Relaxed point defects in Bi3SbSe6 (P21/m)

Each is one defect in a periodic cell, named by the atoms that it adds and removes. Nearby atoms may have rearranged, and its site needn't be the most stable one. Unless it was free, the lattice is the bulk crystal's, which may come from another functional.

One interstitial Se atom (Bi18Sb6Se37, charge +4), loosely relaxed in r2SCAN+rVV10:
61
Lattice="12.1962 0 0.009 0 12.2803 0 -3.8015 0 11.7126" pbc="T T T"
Sb 9.715 1.349 0.153
Sb 9.661 8.971 0.169
Sb 9.989 5.152 0.262
Se 4.513 1.025 0.789
Se 4.485 5.11 0.822
Se 4.536 9.207 0.827
Se 11.377 3.105 1.352
Se 11.357 7.183 1.362
Bi 6.405 11.258 1.734
Bi 6.486 3.12 1.76
Bi 6.465 7.114 1.793
Se 1.039 11.297 1.804
Se 10.866 11.319 1.832
Se 8.371 1.059 2.401
Se 8.437 5.12 2.439
Se 8.352 9.175 2.438
Se 1.656 9.292 3
Se 1.702 1.011 3.085
Se 1.912 5.126 3.076
Bi -0.713 5.153 3.96
Bi -1.045 1.15 4.137
Bi -1.053 9.154 4.144
Se 5.451 3.106 4.558
Se 5.479 7.135 4.575
Se 5.367 11.241 4.572
Bi 2.654 3.16 5.091
Bi 2.687 7.073 5.091
Bi 2.605 11.256 5.255
Se -0.216 7.152 5.85
Se -0.371 11.288 5.785
Se 8.687 1.028 5.88
Se -0.235 3.149 5.857
Se 8.738 5.099 5.933
Se 8.7 9.179 5.908
Bi 5.837 1.01 6.633
Bi 5.96 5.111 6.637
Bi 5.842 9.219 6.668
Se 2.978 5.125 7.042
Se 2.995 1.058 7.109
Se 2.996 9.166 7.134
Bi 9.174 11.252 7.714
Bi 9.183 3.058 7.78
Bi 9.194 7.142 7.803
Se 6.561 3.033 8.624
Se 6.572 7.168 8.639
Se 6.552 11.256 8.601
Se 0.341 11.256 8.931
Se 0.017 3.047 9.296
Se 0.019 7.169 9.311
Bi 2.064 1.03 10.012
Bi 1.734 5.103 10.001
Bi 2.062 9.204 10.029
Se -2.96 5.08 10.339
Se -2.861 9.245 10.338
Se -2.857 0.915 10.402
Se 4.02 3.1 10.909
Se 4.04 7.167 10.931
Se 3.939 11.252 10.91
Sb -1.069 11.198 11.09
Sb -1.511 2.993 11.474
Sb -1.56 7.131 11.455

One interstitial Se atom (Bi18Sb6Se37, charge -2), relaxed in r2SCAN+rVV10:
61
Lattice="12.1962 0 0.009 0 12.2803 0 -3.8015 0 11.7126" pbc="T T T"
Sb 10.02 1.14 0.181
Sb 10.025 9.259 0.175
Sb 9.961 5.196 0.318
Se 4.521 0.997 0.818
Se 4.432 5.102 0.833
Se 4.528 9.265 0.841
Se 11.354 11.311 1.341
Se 11.331 7.23 1.444
Se 11.357 3.103 1.451
Bi 6.586 11.263 1.643
Bi 6.461 3.104 1.677
Bi 6.459 7.136 1.669
Se 8.405 1.145 2.278
Se 8.395 9.106 2.262
Se 8.38 5.124 2.45
Se 1.823 1.007 3.073
Se 1.775 5.13 3.106
Se 1.781 9.21 3.099
Bi -0.886 0.972 4.1
Bi -0.763 5.127 4.2
Bi -0.904 9.274 4.216
Se 9.111 11.262 4.422
Se 5.44 3.103 4.525
Se 5.431 7.117 4.512
Se 5.551 11.253 4.492
Bi 2.716 11.24 4.92
Bi 2.572 3.031 5.044
Bi 2.573 7.183 5.063
Se -0.195 3.085 5.943
Se -0.007 11.286 5.93
Se 8.744 1.564 6.013
Se -0.173 7.11 6.012
Se 8.781 8.68 6.007
Se 8.743 5.1 6.109
Bi 5.877 1.054 6.594
Bi 5.789 5.12 6.613
Bi 5.897 9.171 6.582
Se 3.03 0.998 7.095
Se 2.986 5.099 7.137
Se 3.063 9.225 7.116
Bi 9.298 11.282 7.159
Bi 9.039 3.189 8.091
Bi 9.105 7.014 8.059
Se 6.742 11.242 8.415
Se 6.352 3.076 8.687
Se 6.41 7.141 8.678
Se -0.075 11.244 9.31
Se -0.094 3.035 9.372
Se -0.089 7.193 9.435
Bi 1.909 1.016 9.959
Bi 1.854 5.109 9.984
Bi 1.911 9.212 9.983
Se -2.974 1.004 10.433
Se -2.984 9.164 10.451
Se -2.968 5.099 10.685
Se 3.826 3.096 10.822
Se 3.833 7.119 10.82
Se 3.934 11.262 10.755
Sb -1.53 11.202 11.495
Sb -1.473 2.951 11.635
Sb -1.525 7.177 11.672

One interstitial Se atom (Bi18Sb6Se37, charge -4), loosely relaxed in r2SCAN+rVV10:
61
Lattice="12.1962 0 0.009 0 12.2803 0 -3.8015 0 11.7126" pbc="T T T"
Sb 9.748 5.537 0.166
Sb 10.096 1.491 0.563
Se 4 5.118 0.576
Se 4.554 1.211 0.762
Se 4.413 9.483 0.806
Sb 9.932 9.684 0.84
Se 11.395 3.659 1.196
Se 11.273 7.367 1.345
Bi 6.048 7.17 1.49
Se 0.119 10.722 1.549
Bi 6.337 3.374 1.652
Bi 6.701 11.42 1.908
Se 8.278 5.427 2.331
Se 8.277 1.723 2.489
Se 7.779 8.817 2.526
Se 2.255 0.873 3.049
Bi -0.609 0.619 3.113
Se 9.372 11.093 3.067
Se 1.822 5.019 3.179
Se 2.087 8.797 3.337
Bi -0.829 4.954 4.01
Bi -0.6 9.012 4.149
Se 5.349 2.962 4.545
Se 5.345 6.938 4.492
Se 5.482 11.191 4.576
Bi 2.435 2.821 5.047
Bi 2.585 11.068 5.129
Bi 2.622 6.894 5.272
Se -0.423 2.796 5.573
Se 8.661 4.995 5.819
Se -0.2 11.133 5.754
Se 8.666 0.908 5.865
Se 8.799 9.103 5.885
Se -0.26 6.873 5.994
Bi 5.819 0.914 6.597
Bi 5.84 4.946 6.63
Bi 5.894 9.045 6.562
Se 2.963 0.83 7.127
Se 3.115 9.075 7.242
Se 3.082 4.728 7.324
Bi 9.177 2.904 7.669
Bi 9.239 7.02 7.671
Bi 9.125 11.183 7.799
Se 6.466 11.074 8.529
Se 6.582 2.998 8.623
Se 6.577 7.082 8.56
Se -0.056 3.136 9.119
Se 0.026 11.531 9.111
Se -0.052 7.483 9.233
Bi 1.861 5.261 9.812
Bi 1.987 1.18 10.003
Bi 1.904 9.504 10.009
Se -3.163 0.936 10.175
Se -3.019 9.344 10.219
Se -2.978 5.268 10.256
Se 3.78 3.386 10.849
Se 3.701 7.352 10.786
Se 3.881 11.47 10.938
Sb -1.444 3.219 11.335
Sb -1.56 11.37 11.274
Sb -1.532 7.276 11.377

One interstitial Se atom (Bi18Sb6Se37, charge +1, atomic moments summing to 0.7 μB), loosely relaxed in r2SCAN+rVV10:
61
Lattice="12.1962 0 0.009 0 12.2803 0 -3.8015 0 11.7126" pbc="T T T"
Sb 10.052 1.158 0.145
Sb 9.881 5.297 0.245
Se 4.422 1.088 0.803
Se 4.45 9.279 0.829
Se 4.455 5.151 0.904
Se 11.512 11.357 1.228
Se 11.347 3.164 1.342
Se 11.402 7.257 1.315
Bi 6.393 11.311 1.551
Bi 6.584 3.122 1.704
Bi 6.332 7.176 1.808
Se 8.404 9.277 1.971
Se 8.448 1.078 2.283
Se 8.376 5.195 2.454
Se 1.879 1.026 3.117
Se 1.843 5.124 3.128
Se 1.96 9.209 3.132
Se 8.776 10.721 3.799
Bi -0.743 0.993 3.984
Bi -0.752 5.118 4.034
Bi -0.682 9.208 3.96
Se 5.394 11.224 4.604
Se 5.455 3.044 4.66
Se 5.43 7.12 4.699
Bi 2.582 3.056 5.094
Bi 2.608 11.233 5.087
Bi 2.566 7.144 5.152
Se -0.309 3.039 5.821
Se -0.29 11.236 5.829
Se 8.665 0.933 5.917
Se -0.297 7.153 5.861
Se 8.659 5.061 5.991
Se 8.7 9.013 6.037
Bi 5.777 0.999 6.652
Bi 5.786 5.057 6.748
Bi 5.798 9.191 6.694
Se 2.953 1.036 7.167
Se 2.937 5.082 7.216
Se 2.95 9.201 7.184
Bi 9.147 2.962 7.775
Bi 9.185 11.167 7.763
Bi 9.121 6.971 7.954
Se 6.55 2.999 8.694
Se 6.601 11.204 8.743
Se 6.484 7.136 8.764
Se -0.057 3.226 9.286
Se -0.026 11.312 9.288
Se -0.093 7.191 9.373
Bi 1.911 1.111 9.922
Bi 1.913 5.204 10.014
Bi 1.904 9.25 9.98
Se -2.924 1.051 10.354
Se -3.034 5.086 10.438
Se -2.828 9.162 10.368
Se 3.786 11.353 10.742
Se 3.873 3.141 10.86
Se 3.847 7.259 11.03
Sb 6.861 9.365 11.352
Sb -1.504 3.039 11.47
Sb -1.482 6.971 11.615
Sb -1.355 11.371 11.563

One interstitial Se atom (Bi18Sb6Se37, charge +3, atomic moments summing to 0.7 μB), loosely relaxed in r2SCAN+rVV10:
61
Lattice="12.1962 0 0.009 0 12.2803 0 -3.8015 0 11.7126" pbc="T T T"
Sb 9.696 1.342 0.147
Sb 9.654 8.985 0.172
Sb 9.927 5.154 0.267
Se 4.492 1.002 0.77
Se 4.437 5.091 0.844
Se 4.505 9.207 0.822
Se 11.361 3.109 1.336
Se 11.328 7.169 1.356
Se 10.831 11.192 1.719
Bi 6.414 11.259 1.715
Bi 6.461 3.092 1.775
Bi 6.406 7.107 1.785
Se 0.991 11.153 1.793
Se 8.37 1.053 2.406
Se 8.395 5.112 2.445
Se 8.312 9.147 2.427
Se 1.632 9.18 2.943
Se 1.913 5.179 3.132
Se 1.903 1.203 3.206
Bi -0.711 5.163 3.98
Bi -0.812 1.176 4.059
Bi -1.051 9.15 4.124
Se 5.453 3.121 4.561
Se 5.462 7.138 4.605
Se 5.419 11.246 4.555
Bi 2.659 3.186 5.112
Bi 2.681 7.116 5.218
Bi 2.633 11.334 5.179
Se -0.32 11.285 5.74
Se 8.736 1.036 5.853
Se -0.241 3.152 5.876
Se 8.721 5.099 5.935
Se -0.244 7.164 5.87
Se 8.714 9.181 5.903
Bi 5.892 1.02 6.605
Bi 5.932 5.129 6.683
Bi 5.852 9.232 6.67
Se 3.035 1.036 7.111
Se 3.015 5.242 7.189
Se 3.037 9.257 7.169
Bi 9.196 11.271 7.694
Bi 9.189 3.049 7.765
Bi 9.21 7.142 7.8
Se 6.567 3.022 8.628
Se 6.581 7.18 8.649
Se 6.588 11.273 8.596
Se 0.301 11.247 8.929
Se 0.008 3.042 9.297
Se 0.019 7.146 9.306
Bi 2.025 1.012 9.984
Bi 1.756 5.106 10.023
Bi 2.037 9.199 10.008
Se -2.968 5.073 10.335
Se -2.878 9.215 10.299
Se -2.888 0.902 10.395
Se 3.995 3.075 10.903
Se 3.968 7.131 10.93
Se 3.933 11.241 10.883
Sb -1.13 11.176 11.107
Sb -1.557 7.119 11.45
Sb -1.522 2.982 11.47

One interstitial Se atom (Bi18Sb6Se37, charge -1, atomic moments summing to 0.7 μB), relaxed in r2SCAN+rVV10:
61
Lattice="12.1962 0 0.009 0 12.2803 0 -3.8015 0 11.7126" pbc="T T T"
Sb 10.017 1.119 0.202
Sb 10.019 9.264 0.222
Sb 9.907 5.193 0.333
Se 4.504 1.002 0.817
Se 4.509 9.222 0.824
Se 4.487 5.104 0.854
Se 11.35 3.103 1.436
Se 11.341 7.213 1.447
Se 11.373 11.299 1.386
Bi 6.543 11.25 1.626
Bi 6.466 3.078 1.703
Bi 6.458 7.136 1.702
Se 8.417 1.072 2.306
Se 8.406 9.161 2.319
Se 8.373 5.109 2.486
Se 1.824 1.033 3.084
Se 1.799 5.137 3.092
Se 1.807 9.238 3.094
Bi -0.789 1.027 4.098
Bi -0.753 5.152 4.124
Bi -0.798 9.288 4.136
Se 5.441 3.119 4.526
Se 5.439 7.109 4.523
Se 5.423 11.261 4.471
Se 8.804 11.272 4.588
Bi 2.667 11.265 4.997
Bi 2.593 3.071 5.054
Bi 2.59 7.187 5.059
Se 8.752 1.543 5.925
Se -0.2 3.106 5.905
Se -0.193 7.18 5.922
Se -0.115 11.301 5.934
Se 8.773 8.689 5.974
Se 8.765 5.105 6.123
Bi 5.879 1.053 6.567
Bi 5.807 5.12 6.629
Bi 5.896 9.183 6.563
Se 3.039 1.038 7.119
Se 2.982 5.127 7.135
Se 3.05 9.22 7.12
Bi 9.237 11.253 7.26
Bi 9.083 3.162 8.057
Bi 9.097 7.023 8.063
Se 6.681 11.25 8.435
Se 6.403 3.051 8.669
Se 6.409 7.168 8.662
Se -0.046 11.229 9.308
Se -0.058 3.054 9.356
Se -0.056 7.143 9.376
Bi 1.924 1.009 9.958
Bi 1.906 5.102 10.011
Bi 1.923 9.194 9.964
Se -2.951 0.986 10.43
Se -2.964 9.156 10.448
Se -2.977 5.076 10.599
Se 3.92 11.243 10.766
Se 3.872 3.067 10.857
Se 3.866 7.124 10.862
Sb -1.497 11.184 11.5
Sb -1.465 2.932 11.594
Sb -1.494 7.153 11.599

One interstitial Se atom (Bi18Sb6Se37, charge -3, atomic moments summing to 0.5 μB), loosely relaxed in r2SCAN+rVV10:
61
Lattice="12.1962 0 0.009 0 12.2803 0 -3.8015 0 11.7126" pbc="T T T"
Sb 10.749 0.213 0.148
Sb 9.763 4.899 0.299
Sb 9.425 8.934 0.572
Se 3.968 5.075 0.668
Se 4.37 9.116 0.715
Se 4.446 0.92 0.815
Se 11.266 7.197 1.384
Se 11.401 3.268 1.457
Se 0.4 11.31 1.491
Bi 6.149 6.939 1.648
Bi 6.212 3.108 1.702
Bi 6.705 11.443 1.838
Se 9.548 11.118 2.214
Se 8.239 5.027 2.426
Se 8.005 1.435 2.585
Se 7.917 8.611 2.691
Se 2.088 1.301 3.237
Se 1.854 5.22 3.215
Se 2.176 9.155 3.22
Bi -0.528 9.239 3.735
Bi -0.605 1.091 3.767
Bi -0.817 5.147 3.825
Se 5.442 11.28 4.544
Se 5.296 3.204 4.622
Se 5.332 7.093 4.578
Bi 2.533 7.193 5.246
Bi 2.631 11.343 5.166
Bi 2.53 3.199 5.259
Se -0.277 11.323 5.615
Se -0.424 3.083 5.71
Se -0.377 7.267 5.728
Se 8.721 1.063 5.898
Se 8.627 5.162 5.901
Se 8.735 9.274 5.855
Bi 5.879 1.071 6.563
Bi 5.902 9.236 6.574
Bi 5.835 5.175 6.743
Se 3.042 1.075 7.213
Se 3.075 9.332 7.187
Se 3.03 5.229 7.397
Bi 9.202 7.27 7.735
Bi 9.127 3.148 7.755
Bi 9.156 11.31 7.766
Se 6.501 11.263 8.53
Se 6.514 3.033 8.643
Se 6.567 7.259 8.644
Se 0.159 11.272 8.918
Se -0.08 7.172 9.142
Se -0.101 3.01 9.214
Bi 1.798 5.046 9.938
Bi 1.899 9.246 9.925
Bi 1.899 0.954 9.995
Se -2.944 0.897 10.177
Se -3.089 5.116 10.247
Se -2.996 9.282 10.168
Se 3.783 11.234 10.815
Se 3.752 3.121 10.905
Se 3.746 7.092 10.9
Sb -1.388 11.209 11.234
Sb -1.586 3.232 11.41
Sb -1.46 7.238 11.366

Bi in place of one Se atom (Bi19Sb6Se35, charge +1), relaxed in r2SCAN+rVV10:
60
Lattice="12.1962 0 0.009 0 12.2803 0 -3.8015 0 11.7126" pbc="T T T"
Sb 9.749 9.263 0.039
Sb 2.212 3 0.074
Sb 9.559 1.277 0.214
Sb 9.975 5.229 0.217
Se 4.488 1.032 0.9
Se 4.635 9.143 0.884
Se 4.582 5.264 0.955
Se 11.375 11.608 0.989
Se 11.39 7.225 1.301
Se 11.297 3.136 1.382
Bi 6.481 11.255 1.741
Bi 6.431 3.141 1.77
Bi 6.595 7.194 1.772
Se 8.484 5.117 2.411
Se 8.575 9.356 2.367
Se 8.349 1.069 2.506
Se 1.906 1.074 3.103
Se 1.909 5.111 3.113
Se 1.956 9.215 3.083
Bi -0.712 1.07 3.924
Bi -0.711 5.131 3.914
Bi -0.656 9.186 3.927
Se 5.416 3.047 4.621
Se 5.449 7.1 4.567
Se 5.442 11.233 4.568
Bi 2.594 3.065 5.147
Bi 2.624 7.152 5.078
Bi 2.607 11.257 5.096
Se -0.319 3.078 5.813
Se -0.274 7.203 5.794
Se 8.683 9.134 5.82
Se -0.288 11.267 5.768
Se 8.672 0.983 5.866
Se 8.653 5.079 5.855
Bi 5.803 9.167 6.619
Bi 5.801 0.992 6.664
Bi 5.767 5.093 6.701
Se 2.98 9.215 7.146
Se 2.969 1.008 7.189
Se 2.952 5.141 7.209
Bi 9.171 11.156 7.625
Bi 9.144 3.077 7.652
Bi 9.162 7.128 7.71
Se 6.553 3.032 8.637
Se 6.574 7.145 8.634
Se 6.577 11.17 8.597
Se 0.01 11.249 9.298
Se -0.071 7.175 9.374
Se -0.159 3.038 9.49
Bi 1.851 1.072 10.044
Bi 1.76 5.13 10.044
Bi 1.922 9.184 10.011
Se -2.955 9.115 10.344
Se -3.01 5.024 10.406
Bi -3.281 0.732 10.657
Se 3.809 3.142 10.896
Se 3.995 7.205 10.877
Se 3.93 11.291 10.865
Sb -1.714 7.045 11.539
Sb -1.339 10.943 11.526

Bi in place of one Se atom (Bi19Sb6Se35, charge +3), loosely relaxed in r2SCAN+rVV10:
60
Lattice="12.1962 0 0.009 0 12.2803 0 -3.8015 0 11.7126" pbc="T T T"
Sb 9.861 9.195 0.077
Sb 9.918 5.18 0.232
Sb 9.392 1.276 0.293
Se 4.355 5.081 0.831
Se 4.527 9.122 0.823
Se 4.49 1.026 0.867
Se 11.204 11.316 1.189
Se 11.224 3.041 1.337
Se 11.379 7.204 1.291
Bi 6.38 11.259 1.726
Bi 6.356 3.078 1.823
Bi 6.635 7.245 1.756
Se 8.47 9.247 2.344
Se 8.427 5.12 2.407
Se 8.206 1.032 2.605
Se 1.891 1.038 3.089
Se 1.866 5.071 3.083
Se 1.972 9.199 3.09
Bi -0.72 1.065 3.944
Bi -0.735 5.107 3.922
Bi -0.648 9.168 3.891
Se 5.474 11.279 4.606
Se 5.466 3.077 4.715
Se 5.516 7.231 4.703
Bi 2.595 3.035 5.105
Bi 2.594 7.164 5.072
Bi 2.66 11.271 5.077
Se -0.249 11.242 5.748
Se -0.301 3.07 5.802
Se -0.267 7.184 5.768
Se 8.67 9.184 5.816
Se 8.716 1.042 5.874
Se 8.64 5.14 5.861
Bi 5.792 9.184 6.632
Bi 5.866 1.064 6.739
Bi 5.799 5.138 6.798
Se 2.972 9.173 7.124
Se 3.011 1.01 7.187
Se 2.948 5.114 7.194
Bi 9.442 11.194 7.5
Bi 9.225 3.155 7.649
Bi 9.167 7.185 7.719
Se 6.638 3.061 8.706
Se 6.581 7.206 8.683
Se 6.932 11.355 8.865
Se -0.052 3.038 9.289
Se -0.038 7.165 9.312
Se -0.018 11.264 9.282
Bi 1.854 5.158 9.887
Bi 1.91 1.008 9.999
Bi 1.911 9.193 9.985
Se -2.947 9.12 10.316
Se -2.932 5.112 10.393
Bi 8.372 0.493 10.742
Se 3.883 7.121 10.88
Se 3.891 11.261 10.866
Se 3.818 3.109 10.952
Sb -1.601 7.148 11.513
Sb -1.43 10.983 11.473
Sb -1.236 3.367 11.603

Bi in place of one Se atom (Bi19Sb6Se35, charge +5), relaxed in r2SCAN+rVV10:
60
Lattice="12.1962 0 0.009 0 12.2803 0 -3.8015 0 11.7126" pbc="T T T"
Sb 1.969 7.044 0.016
Sb 10.115 5.113 0.11
Sb 10.083 9.314 0.092
Sb 2.552 10.847 0.06
Sb 9.332 1.026 0.311
Se 4.427 5.008 0.83
Se 4.457 9.204 0.839
Se 4.553 0.991 0.917
Se 11.255 2.985 1.228
Se 11.304 11.376 1.196
Se 11.465 7.162 1.339
Bi 6.804 7.126 1.687
Bi 6.426 3.039 1.783
Bi 6.45 11.206 1.791
Se 8.524 5.087 2.29
Se 8.53 9.157 2.318
Se 8.286 0.984 2.654
Se 1.911 1.051 3.114
Se 1.907 5.103 3.076
Se 1.898 9.276 3.063
Bi -0.703 5.163 3.895
Bi -0.705 9.26 3.913
Bi -0.709 1.063 3.951
Se 5.463 11.263 4.647
Se 5.466 3.101 4.66
Se 5.514 7.228 4.717
Bi 2.622 3.067 5.095
Bi 2.537 7.19 5.07
Bi 2.625 11.306 5.096
Se -0.278 7.206 5.749
Se 8.692 1.06 5.812
Se -0.271 3.109 5.792
Se 8.649 5.211 5.816
Se -0.26 11.293 5.801
Se 8.644 9.19 5.851
Bi 5.811 1.048 6.638
Bi 5.775 5.245 6.651
Bi 5.764 9.174 6.693
Se 2.94 5.183 7.142
Se 2.931 9.189 7.143
Se 2.993 1.044 7.174
Bi 9.406 3.18 7.465
Bi 9.418 11.231 7.483
Bi 9.152 7.188 7.751
Se 6.762 3.046 8.728
Se 6.575 7.18 8.691
Se 6.826 11.349 8.792
Se -0.086 2.966 9.33
Se -0.057 7.115 9.399
Se -0.16 11.267 9.401
Bi 1.852 5.146 9.865
Bi 1.803 9.116 9.873
Bi 1.863 0.968 9.997
Bi 7.89 1.111 10.261
Se -2.899 5.041 10.407
Se -2.908 9.116 10.458
Se 3.784 7.154 10.774
Se 3.916 2.943 10.919
Se 3.993 11.281 10.923
Sb -1.175 3.269 11.693

Bi in place of one Se atom (Bi19Sb6Se35, charge -1), relaxed in r2SCAN+rVV10:
60
Lattice="12.1962 0 0.009 0 12.2803 0 -3.8015 0 11.7126" pbc="T T T"
Sb 9.836 1.117 0.305
Sb 9.849 5.218 0.274
Sb 9.877 9.269 0.278
Se 4.505 1.037 0.877
Se 4.563 5.169 0.878
Se 4.545 9.176 0.882
Se 11.335 3.11 1.415
Se 11.359 7.207 1.385
Se 11.35 11.287 1.421
Bi 6.466 3.072 1.742
Bi 6.482 7.174 1.737
Bi 6.471 11.27 1.735
Se 8.36 1.025 2.527
Se 8.427 5.106 2.459
Se 8.427 9.251 2.452
Se 1.884 1.039 3.106
Se 1.862 5.132 3.115
Se 1.873 9.215 3.118
Bi -0.735 1.056 3.947
Bi -0.774 5.143 3.974
Bi -0.762 9.241 3.967
Se 5.372 7.15 4.537
Se 5.4 3.044 4.559
Se 5.405 11.254 4.559
Bi 2.574 3.087 5.102
Bi 2.564 7.167 5.105
Bi 2.582 11.256 5.097
Se 8.67 0.995 5.839
Se -0.309 3.088 5.821
Se 8.669 5.134 5.84
Se -0.309 7.188 5.83
Se 8.673 9.124 5.836
Se -0.3 11.285 5.822
Bi 5.788 1.01 6.648
Bi 5.841 5.121 6.617
Bi 5.824 9.177 6.619
Se 2.975 1.026 7.18
Se 2.993 5.117 7.181
Se 2.985 9.218 7.178
Bi 9.194 2.942 7.731
Bi 9.168 7.113 7.667
Bi 9.189 11.273 7.676
Se 6.558 3.072 8.597
Se 6.549 7.142 8.599
Se 6.562 11.205 8.592
Se 0.015 3.092 9.339
Se 0.031 7.154 9.308
Se 0 11.237 9.346
Bi 1.948 5.108 10.039
Bi 1.932 9.214 10.044
Bi 1.904 1.018 10.051
Bi 8.837 0.983 10.305
Se -2.967 9.127 10.337
Se -2.975 5.12 10.351
Se 3.935 3.052 10.9
Se 3.99 7.168 10.913
Se 3.924 11.274 10.886
Sb -1.566 3.082 11.476
Sb -1.518 7.107 11.452
Sb -1.586 11.126 11.479

Bi in place of one Se atom (Bi19Sb6Se35, charge -3), relaxed in r2SCAN+rVV10:
60
Lattice="12.1962 0 0.009 0 12.2803 0 -3.8015 0 11.7126" pbc="T T T"
Sb 9.786 5.035 0.213
Sb 9.901 1.038 0.327
Sb 9.99 9.189 0.312
Se 4.259 0.803 0.844
Se 4.586 5.155 0.871
Se 4.567 9.106 0.917
Se 11.342 3.048 1.406
Se 11.51 7.427 1.539
Se 11.392 11.327 1.453
Bi 6.397 2.961 1.588
Bi 6.541 7.111 1.724
Bi 6.488 11.208 1.74
Se 8.439 4.998 2.406
Se 8.345 0.994 2.507
Se 8.459 9.227 2.458
Se 1.857 5.143 3.12
Se 1.864 1.047 3.184
Se 1.973 9.311 3.207
Bi -0.808 5.144 3.927
Bi -0.702 9.218 3.879
Bi -0.782 1.03 3.977
Se 5.339 3.007 4.455
Se 5.363 7.176 4.51
Se 5.368 11.259 4.562
Bi 2.562 3.095 5.142
Bi 2.557 7.174 5.128
Bi 2.552 11.302 5.218
Se 8.687 1.041 5.845
Se -0.333 3.125 5.804
Se 8.667 5.105 5.814
Se -0.328 7.183 5.781
Se 8.667 9.154 5.856
Se -0.313 11.338 5.86
Bi 5.856 5.109 6.518
Bi 5.794 1.05 6.613
Bi 5.841 9.208 6.605
Se 3.018 5.147 7.19
Se 2.989 9.21 7.217
Se 3.026 1.113 7.301
Bi 9.217 3.035 7.698
Bi 9.115 7.192 7.731
Bi 9.234 11.334 7.699
Se 6.468 7.083 8.524
Se 6.567 3.09 8.55
Se 6.571 11.234 8.575
Se 0.031 3.102 9.345
Se -0.009 7.151 9.295
Se -0.028 11.216 9.379
Bi 1.911 5.146 10.028
Bi 1.9 9.219 10.066
Bi 1.964 1.084 10.203
Se -3.108 8.967 10.153
Bi -3.307 0.968 10.299
Se -3.018 5.087 10.342
Se 4.091 3.186 10.921
Se 4.033 7.183 10.919
Se 3.883 11.252 10.891
Sb -1.676 7.171 11.391
Sb -1.58 3.103 11.455
Sb -1.444 11.246 11.563

Bi in place of one Se atom (Bi19Sb6Se35, charge +2, atomic moments summing to 0.7 μB), relaxed in r2SCAN+rVV10:
60
Lattice="12.1962 0 0.009 0 12.2803 0 -3.8015 0 11.7126" pbc="T T T"
Sb 9.925 9.241 0.198
Sb 9.554 1.168 0.339
Sb 9.861 5.17 0.277
Se 4.364 5.055 0.827
Se 4.507 9.144 0.832
Se 4.497 1.026 0.866
Se 11.263 3.037 1.346
Se 11.37 7.193 1.341
Se 11.263 11.276 1.333
Bi 6.575 7.25 1.742
Bi 6.387 11.261 1.718
Bi 6.39 3.049 1.806
Se 8.415 9.213 2.391
Se 8.403 5.119 2.452
Se 8.241 1.005 2.607
Se 1.893 1.043 3.1
Se 1.851 5.087 3.106
Se 1.942 9.199 3.096
Bi -0.725 1.059 3.938
Bi -0.69 9.208 3.878
Bi -0.758 5.118 3.962
Se 5.454 11.27 4.591
Se 5.436 3.066 4.67
Se 5.469 7.256 4.661
Bi 2.559 3.048 5.109
Bi 2.556 7.176 5.093
Bi 2.639 11.264 5.081
Se -0.313 3.065 5.816
Se -0.293 7.183 5.78
Se 8.67 9.141 5.813
Se -0.261 11.251 5.754
Se 8.7 1.046 5.874
Se 8.671 5.084 5.905
Bi 5.807 9.169 6.62
Bi 5.829 1.055 6.694
Bi 5.824 5.139 6.739
Se 2.981 9.186 7.144
Se 2.996 1.004 7.185
Se 2.975 5.118 7.202
Bi 9.412 11.2 7.5
Bi 9.18 7.142 7.707
Bi 9.175 3.046 7.766
Se 6.542 3.088 8.663
Se 6.576 7.184 8.657
Se 6.915 11.381 8.849
Se 0.005 3.054 9.255
Se 0.005 7.157 9.297
Se -0.023 11.255 9.293
Bi 1.94 5.14 9.915
Bi 1.929 0.995 10.015
Bi 1.904 9.212 9.996
Se -2.978 9.123 10.302
Bi 8.492 0.752 10.396
Se -2.912 5.13 10.399
Se 3.891 7.12 10.893
Se 3.905 11.255 10.874
Se 3.879 3.058 10.962
Sb -1.583 11.083 11.417
Sb -1.219 3.362 11.534
Sb -1.536 7.188 11.478

Bi in place of one Se atom (Bi19Sb6Se35, charge +4, atomic moments summing to 0.7 μB), loosely relaxed in r2SCAN+rVV10:
60
Lattice="12.1962 0 0.009 0 12.2803 0 -3.8015 0 11.7126" pbc="T T T"
Sb 10.031 9.301 0.124
Sb 10.083 5.133 0.157
Sb 9.431 1.065 0.379
Se 4.39 5.018 0.814
Se 4.421 9.185 0.818
Se 4.54 0.996 0.902
Se 11.299 11.363 1.207
Se 11.266 3.003 1.294
Se 11.446 7.171 1.337
Bi 6.781 7.126 1.685
Bi 6.424 3.024 1.767
Bi 6.452 11.223 1.759
Se 8.494 5.091 2.331
Se 8.499 9.164 2.344
Se 8.212 0.98 2.705
Se 1.894 1.061 3.125
Se 1.893 5.117 3.088
Se 1.891 9.282 3.08
Bi -0.72 5.176 3.91
Bi -0.715 9.272 3.934
Bi -0.724 1.074 3.973
Se 5.449 3.102 4.647
Se 5.449 11.26 4.632
Se 5.51 7.208 4.692
Bi 2.599 3.085 5.102
Bi 2.532 7.2 5.074
Bi 2.606 11.308 5.101
Se -0.283 3.121 5.799
Se 8.662 5.195 5.83
Se -0.276 7.22 5.769
Se -0.269 11.294 5.82
Se 8.716 1.045 5.871
Se 8.669 9.187 5.853
Bi 5.814 1.049 6.608
Bi 5.792 5.235 6.641
Bi 5.786 9.167 6.653
Se 2.957 9.199 7.148
Se 3.001 1.054 7.182
Se 2.954 5.192 7.15
Bi 9.366 3.16 7.544
Bi 9.378 11.224 7.56
Bi 9.161 7.179 7.745
Se 6.749 3.039 8.717
Se 6.572 7.179 8.675
Se 6.78 11.318 8.768
Se -0.049 2.966 9.305
Se -0.051 7.118 9.356
Se -0.086 11.252 9.366
Bi 1.884 5.112 9.882
Bi 1.856 9.135 9.893
Bi 1.932 0.974 10.008
Bi 7.962 1.057 10.163
Se -2.918 5.042 10.39
Se -2.915 9.127 10.431
Se 3.824 7.123 10.795
Se 3.883 3.009 10.913
Se 3.937 11.227 10.911
Sb -1.18 3.265 11.637
Sb -1.699 7.049 11.593
Sb -1.239 10.858 11.696
